Relaxed crystal structures

BeNiO2 (P3m1), relaxed in r2SCAN+U:
{"group": "P3m1", "cell": {"a": 2.852, "c": 4.749}, "sites": [["Ni", "1a", 0, 0, 0], ["O", "1b", "1/3", "2/3", 0.2131], ["Be", "1b", "1/3", "2/3", 0.5366], ["O", "1c", "2/3", "1/3", 0.6717]]}

MgBeO2 (P3m1), relaxed in r2SCAN+U:
{"group": "P3m1", "cell": {"a": 2.894, "c": 4.675}, "sites": [["Mg", "1a", 0, 0, 0], ["O", "1b", "1/3", "2/3", 0.2036], ["Be", "1b", "1/3", "2/3", 0.5261], ["O", "1c", "2/3", "1/3", 0.6807]]}

MgNi3O4 (Pm-3m), relaxed in r2SCAN+U:
{"group": "Pm-3m", "cell": {"a": 4.184}, "sites": [["Mg", "1a", 0, 0, 0], ["Ni", "3c", 0, 0.5, 0.5], ["O", "1b", 0.5, 0.5, 0.5], ["O", "3d", 0.5, 0, 0]]}

ZnNiO2 (P4/mmm), relaxed in r2SCAN+U:
{"group": "P4/mmm", "cell": {"a": 2.988, "c": 4.224}, "sites": [["Ni", "1a", 0, 0, 0], ["Zn", "1d", 0.5, 0.5, 0.5], ["O", "1c", 0.5, 0.5, 0], ["O", "1b", 0, 0, 0.5]]}
